Relaxed structures from a DFT study of a free-standing (-111) film of 6 cation layers cut from monoclinic (P21/c) Hf0.5Zr0.5O2; Hf and Zr in alternate planes, bare, doped with 2 Y for Hf and 1 O vacancy per 44 Å² cell

They can include metastable forms, forms that only their symmetry keeps from distorting, and reference structures, such as a clean host or a free molecule. Many lattices were held, and may come from another functional. Learned potentials proposed many of the starting structures, and made any amorphous part.

A film (10 Hf, 47 O, 2 Y and 12 Zr atoms), relaxed in r2SCAN+rVV10:
71
Lattice="6.7262 0 0 3.2387 6.5365 0 0 0 31.9" pbc="T T F"
O 8.504 4.323 6.978
O 5.561 3.475 7.424
O 0.276 0.143 7.523
O 3.407 2.282 7.831
Zr 3.539 4.418 7.84
Hf 5.395 1.527 8.139
O 7.282 6.462 8.173
Zr 2.083 0.821 8.402
Hf 7.143 4.413 8.427
O 7.344 2.272 8.919
O 5.167 5.372 9.121
O 2.364 4.486 9.466
O 5.129 1.835 10.093
O 2.377 1.105 10.483
O 6.892 4.217 10.701
Zr 7.113 2.031 11.026
O 3.44 6.509 11.127
Hf 5.385 5.591 11.253
Zr 8.855 4.96 11.448
O 4.096 4.041 11.592
Hf 3.863 2.022 11.723
O 7.336 6.38 12.018
O 1.909 2.925 12.239
O 5.794 2.114 12.592
O 5.156 6.038 13.267
O 9.098 5.23 13.656
O 3.626 1.812 13.858
Zr 7.106 6.14 14.172
O 6.918 4.097 14.264
Hf 2.133 3.223 14.43
Zr 5.612 2.547 14.596
O 0.845 1.652 14.725
Hf 3.872 6.163 14.855
O 4.104 3.972 15.165
O 5.388 0.538 15.389
O 5.807 6.239 15.762
O 1.912 3.637 16.411
O 5.864 2.833 16.805
O 3.628 5.951 17.006
Zr 3.887 3.75 17.307
O 3.688 1.703 17.433
Hf 5.625 0.819 17.583
Zr 2.374 0.156 17.765
O 7.576 5.789 17.889
Hf 7.348 3.761 18.006
O 0.86 1.574 18.329
O 5.386 4.679 18.55
O 2.57 3.841 18.869
O 5.416 1.203 19.586
O 2.62 0.439 19.992
O 7.114 3.552 20.151
Zr 7.338 1.347 20.505
O 3.707 5.838 20.643
Zr 2.387 4.273 20.843
Hf 5.63 4.964 20.77
O 4.331 3.382 20.991
Hf 4.141 1.37 21.185
O 7.617 5.714 21.413
O 2.126 2.28 21.719
O 6.085 1.5 22.114
O 5.515 5.197 22.834
O 2.557 4.518 22.983
O 3.805 1.068 23.26
Zr 7.506 5.463 23.52
Zr 2.343 2.481 23.87
Y 5.754 1.915 24.271
O 7.263 3.606 24.353
Y 3.971 5.402 24.392
O 1.214 1.022 24.619
O 3.941 3.212 24.922
O 8.722 6.314 24.888

A film (10 Hf, 47 O, 2 Y and 12 Zr atoms), relaxed in r2SCAN+rVV10:
71
Lattice="6.7262 0 0 3.2387 6.5365 0 0 0 32" pbc="T T F"
O 8.479 4.361 7.023
O 5.535 3.515 7.468
O 0.249 0.184 7.568
O 3.381 2.324 7.883
Zr 3.513 4.458 7.885
Hf 5.368 1.568 8.184
O 7.254 6.502 8.211
Zr 2.056 0.861 8.447
Hf 7.117 4.453 8.471
O 7.317 2.313 8.963
O 5.141 5.413 9.166
O 2.336 4.53 9.511
O 5.103 1.875 10.138
O 2.349 1.147 10.528
O 6.865 4.258 10.746
Zr 7.085 2.072 11.071
O 0.174 0.013 11.17
Hf 5.357 5.632 11.299
Zr 8.827 5.002 11.493
O 4.069 4.082 11.639
Hf 3.836 2.063 11.767
O 7.307 6.422 12.062
O 1.881 2.968 12.283
O 5.767 2.152 12.637
O 5.126 6.087 13.312
O 9.068 5.276 13.7
O 3.597 1.855 13.902
Zr 7.076 6.185 14.218
O 6.887 4.14 14.301
Hf 2.103 3.268 14.47
Zr 5.581 2.591 14.641
O 7.544 1.698 14.777
Hf 3.841 6.209 14.899
O 4.073 4.018 15.204
O 5.358 0.584 15.435
O 5.777 6.274 15.808
O 1.881 3.695 16.449
O 5.83 2.885 16.848
O 3.595 6.001 17.052
Zr 3.855 3.801 17.344
O 3.655 1.751 17.457
Hf 5.591 0.869 17.636
Zr 2.34 0.214 17.807
O 7.546 5.84 17.947
Hf 7.317 3.81 18.042
O 0.824 1.627 18.366
O 5.352 4.73 18.593
O 2.543 3.872 18.908
O 5.37 1.283 19.636
O 2.596 0.495 20.021
O 7.076 3.61 20.182
Zr 7.316 1.408 20.549
O 3.657 5.892 20.618
Hf 5.583 5.029 20.773
Zr 2.344 4.321 20.872
O 4.312 3.452 21.073
Hf 4.11 1.434 21.249
O 7.537 5.748 21.471
O 2.121 2.342 21.71
O 6.084 1.546 22.171
O 5.374 5.396 22.867
O 2.543 4.67 22.998
O 3.853 1.12 23.35
Zr 7.428 5.535 23.571
Y 2.31 2.549 23.997
Y 5.748 1.962 24.341
Zr 3.886 5.477 24.297
O 7.127 3.702 24.354
O 1.112 0.888 24.731
O 8.74 6.275 24.927
O 4.101 3.575 24.977

A film (10 Hf, 47 O, 2 Y and 12 Zr atoms), relaxed in r2SCAN+rVV10:
71
Lattice="6.7262 0 0 3.2387 6.5365 0 0 0 32" pbc="T T F"
O 8.537 4.375 7.011
O 5.591 3.539 7.461
O 0.305 0.22 7.56
O 3.436 2.372 7.934
Zr 3.567 4.495 7.876
Hf 5.423 1.597 8.181
O 7.295 6.534 8.158
Zr 2.111 0.889 8.446
Hf 7.172 4.489 8.458
O 7.375 2.345 8.969
O 5.196 5.442 9.158
O 2.376 4.622 9.491
O 5.169 1.844 10.141
O 2.408 1.153 10.531
O 6.924 4.281 10.737
Zr 7.139 2.089 11.074
O 0.241 0.041 11.242
Hf 5.417 5.643 11.297
Zr 8.887 5.012 11.487
O 4.108 4.089 11.557
Hf 3.896 2.08 11.766
O 7.373 6.432 12.08
O 1.938 2.983 12.281
O 5.811 2.258 12.625
O 5.211 5.952 13.328
O 9.128 5.237 13.713
O 3.665 1.842 13.891
Zr 7.139 6.162 14.22
Hf 2.169 3.231 14.483
O 6.972 4.139 14.482
O 0.847 1.651 14.626
Zr 5.647 2.563 14.662
Hf 3.908 6.181 14.9
O 4.136 3.98 15.255
O 5.417 0.557 15.456
O 5.823 6.444 15.781
O 1.992 3.367 16.499
O 5.893 2.747 16.876
O 3.677 5.927 17.018
Zr 3.906 3.707 17.409
Hf 5.675 0.75 17.659
O 7.565 5.728 17.72
Zr 2.411 0.108 17.807
O 3.792 1.687 17.868
Hf 7.423 3.718 18.056
O 0.853 1.5 18.431
O 5.447 4.655 18.562
O 2.583 4.101 18.882
O 5.593 0.592 19.801
O 2.53 0.352 20.053
O 7.208 3.353 20.157
Zr 0.687 1.292 20.613
O 4.193 3.203 20.842
Y 5.663 4.753 20.885
Y 2.321 4.295 21.054
Zr 4.128 1.278 21.151
O 7.464 5.762 21.803
O 3.908 5.829 21.912
O 2.094 2.085 21.98
O 6.099 1.779 22.121
O 4.021 1.225 23.303
O 5.824 4.312 23.305
O 2.131 4.28 23.418
Zr 7.337 5.754 23.798
Hf 3.961 5.318 23.908
Hf 2.372 2.283 24.014
Zr 5.712 2.288 24.024
O 5.916 0.045 24.544
O 2.203 0.077 24.518
O 3.999 3.316 24.819
O 7.4 2.511 24.989

A film (10 Hf, 47 O, 2 Y and 12 Zr atoms), relaxed in r2SCAN+rVV10:
71
Lattice="6.7262 0 0 3.2387 6.5365 0 0 0 32.4" pbc="T T F"
O 8.557 4.35 7
O 5.61 3.506 7.45
O 0.329 0.167 7.562
O 3.461 2.31 7.868
Zr 3.592 4.449 7.86
Hf 5.447 1.557 8.18
O 7.337 6.489 8.218
Zr 2.135 0.854 8.442
Hf 7.195 4.437 8.451
O 7.393 2.301 8.945
O 5.222 5.401 9.16
O 2.414 4.507 9.484
O 5.186 1.872 10.133
O 2.418 1.147 10.519
O 6.937 4.23 10.727
Zr 7.162 2.057 11.07
O 3.493 6.53 11.163
Hf 5.438 5.622 11.275
Zr 8.895 4.975 11.452
O 4.155 4.067 11.61
Hf 3.921 2.056 11.767
O 7.376 6.411 11.987
O 1.952 2.95 12.281
O 5.869 2.11 12.664
O 5.164 6.04 13.342
O 9.144 5.209 13.635
O 3.696 1.925 13.896
Y 7.195 6.201 14.21
O 6.983 4.064 14.386
Hf 2.184 3.239 14.502
Zr 5.668 2.616 14.678
Zr 3.8 6.172 14.776
O 1.031 1.629 14.861
O 4.142 4.032 15.26
O 5.517 0.643 15.39
O 1.994 3.684 16.52
O 5.869 2.969 16.895
O 4.083 6.076 16.879
O 7.217 5.812 17.274
Zr 3.909 3.859 17.42
Y 5.661 0.794 17.648
O 3.633 1.854 17.708
Zr 2.383 0.295 18.075
Hf 7.34 3.887 18.067
O 0.896 1.724 18.543
O 5.401 4.773 18.765
O 2.492 4.471 18.903
O 5.415 1.09 19.838
O 2.614 0.466 20.141
O 7.163 3.632 20.259
Zr 7.302 1.428 20.646
Hf 5.62 4.967 20.921
O 4.248 3.414 20.967
Zr 2.351 4.411 21.047
O 3.728 5.949 20.969
Hf 4.121 1.39 21.36
O 7.534 5.747 21.692
O 2.141 2.337 21.863
O 6.019 1.791 22.267
O 5.403 5.127 22.939
O 2.558 4.537 23.222
O 3.865 1.118 23.455
Hf 2.399 2.568 23.929
Zr 7.282 5.476 24.012
O 1.088 0.996 24.233
Zr 5.831 1.855 24.264
O 7.27 3.414 24.458
Hf 4.151 5.452 24.471
O 4.142 3.262 24.874
O 8.927 6.438 24.971
O 5.893 5.632 25.4

A film (10 Hf, 47 O, 2 Y and 12 Zr atoms), relaxed in r2SCAN+rVV10:
71
Lattice="6.7262 0 0 3.2387 6.5365 0 0 0 32.3" pbc="T T F"
O 8.615 4.267 7.023
O 5.62 3.512 7.428
O 0.368 0.211 7.518
O 4.033 0.008 7.885
Zr 3.616 4.495 7.91
Hf 5.478 1.566 8.138
O 3.509 2.434 8.248
Zr 2.162 0.867 8.422
Hf 7.206 4.5 8.423
O 7.419 2.343 8.948
O 5.269 5.435 9.151
O 9.072 4.937 9.45
O 5.292 1.553 10.111
O 2.386 1.04 10.514
O 6.978 4.22 10.694
Zr 7.179 2.021 11.074
O 4.086 4.029 11.282
Hf 5.48 5.546 11.341
Zr 8.897 4.975 11.475
Hf 3.951 2.035 11.64
O 3.619 6.517 11.754
O 7.375 6.444 12.032
O 2.007 2.958 12.203
O 5.809 2.337 12.49
O 5.576 5.193 13.413
O 3.678 1.787 13.768
O 8.741 5.032 13.756
Zr 7.163 6.322 14.234
Zr 2.277 3.133 14.509
O 0.907 1.758 14.582
Y 5.64 2.703 14.644
Y 3.869 6.121 14.803
O 3.999 3.933 15.341
O 5.377 0.613 15.454
O 5.898 6.251 15.79
O 8.45 3.727 16.397
O 5.81 2.903 16.948
O 3.622 6.005 17.105
O 3.614 1.767 17.439
Zr 3.828 3.822 17.444
Hf 5.596 0.876 17.62
Zr 2.338 0.215 17.811
O 7.537 5.865 17.991
Hf 7.297 3.834 18.092
O 0.827 1.64 18.383
O 5.347 4.744 18.629
O 2.502 3.877 18.968
O 5.367 1.297 19.634
O 2.566 0.512 20.014
O 7.063 3.606 20.243
Zr 7.314 1.411 20.515
O 3.62 5.913 20.625
Hf 5.571 5.019 20.799
Zr 2.303 4.392 20.999
O 4.274 3.448 21.09
Hf 4.079 1.404 21.219
O 7.505 5.774 21.545
O 2.099 2.324 21.774
O 6.028 1.579 22.15
O 5.301 5.439 22.777
O 2.536 4.595 23.124
O 3.827 1.172 23.335
Hf 2.369 2.604 23.821
Zr 7.242 5.553 23.866
Zr 5.788 1.897 24.124
O 7.17 3.478 24.104
O 1.072 1.104 24.355
Hf 4.114 5.528 24.373
O 4.125 3.318 24.733
O 8.881 6.478 24.847
O 5.88 5.608 25.277

A film (10 Hf, 47 O, 2 Y and 12 Zr atoms), relaxed in r2SCAN+rVV10:
71
Lattice="6.7262 0 0 3.2387 6.5365 0 0 0 32.4" pbc="T T F"
O 8.548 4.317 6.991
O 5.576 3.529 7.433
O 0.31 0.219 7.535
Zr 3.561 4.506 7.868
O 4.007 0.004 7.973
Hf 5.416 1.585 8.148
O 3.443 2.413 8.1
Zr 2.112 0.877 8.444
Hf 7.16 4.503 8.421
O 7.363 2.347 8.945
O 5.206 5.444 9.163
O 9.054 4.798 9.44
O 5.197 1.657 10.128
O 2.397 1.113 10.54
O 6.92 4.259 10.697
Zr 7.12 2.062 11.043
Hf 5.403 5.587 11.338
O 0.284 0.021 11.381
O 4.058 4.028 11.417
Zr 8.869 5.026 11.456
Hf 3.937 2.023 11.744
O 7.303 6.37 12.121
O 1.925 2.987 12.255
O 5.821 2.33 12.56
O 5.231 5.558 13.46
O 9.101 5.23 13.639
O 3.631 1.746 13.84
Zr 2.141 3.153 14.316
Zr 7.136 6.103 14.316
O 0.899 1.58 14.685
Y 5.59 2.642 14.748
Hf 3.836 6.119 14.977
O 7.255 4.159 15.087
O 5.389 0.484 15.513
O 3.685 3.925 15.508
O 5.738 6.266 15.863
O 5.739 2.801 17.007
O 3.594 5.952 17.133
O 3.522 1.809 17.517
Zr 3.969 3.821 17.614
Hf 5.583 0.836 17.713
Zr 2.349 0.21 17.883
O 7.52 5.903 17.969
Y 7.29 3.782 18.189
O 0.814 1.518 18.492
O 5.343 4.767 18.777
O 2.596 3.917 19.033
O 5.367 1.268 19.728
O 2.593 0.481 20.135
O 7.101 3.567 20.413
Zr 7.334 1.369 20.632
O 3.645 5.885 20.795
Hf 5.606 4.994 20.939
Zr 2.333 4.346 21.119
O 4.299 3.413 21.192
Hf 4.101 1.366 21.34
O 7.539 5.748 21.667
O 2.133 2.277 21.896
O 6.048 1.549 22.267
O 5.34 5.371 22.915
O 2.561 4.547 23.24
O 3.856 1.126 23.464
Hf 2.397 2.558 23.943
Zr 7.271 5.507 23.998
Zr 5.82 1.848 24.243
O 7.203 3.432 24.254
O 1.098 1.05 24.455
Hf 4.143 5.475 24.503
O 4.15 3.275 24.858
O 8.912 6.429 24.973
O 5.906 5.57 25.409
